Relaxed point defects in Rh3AsGa (P4/nmm)

Each is one defect in a periodic cell, named by the atoms that it adds and removes. Nearby atoms may have rearranged, and its site needn't be the most stable one. Unless it was free, the lattice is the bulk crystal's, which may come from another functional.

One interstitial He atom (As4Ga4HeRh12), relaxed in r2SCAN with the lattice free:
21
Lattice="-4.1297 -4.1297 0 -8.2595 0 0 20.6487 0 -8.7498" pbc="T T T"
Rh 11.305 -3.103 -8.727
Rh 15.499 -3.103 -8.727
Rh 17.532 -1.07 -8.727
Rh 13.402 -1.006 -8.727
As 9.273 -3.103 -7.35
As 13.402 -3.103 -7.389
Rh 3.08 -3.103 -5.9
Rh 7.205 -3.103 -5.9
Rh 5.143 -1.041 -5.9
Rh 9.273 -1.036 -5.9
Ga 3.078 -1.038 -4.499
Ga 7.208 -1.038 -4.499
Ga 5.143 -3.103 -4.29
Ga 1.013 -3.103 -4.239
Rh -1.084 -3.103 -2.872
Rh 3.11 -3.103 -2.872
Rh 5.143 -1.071 -2.872
Rh 1.013 -1.006 -2.872
He -7.246 -3.103 -1.407
As -5.182 -1.038 -1.363
As -1.052 -1.038 -1.363
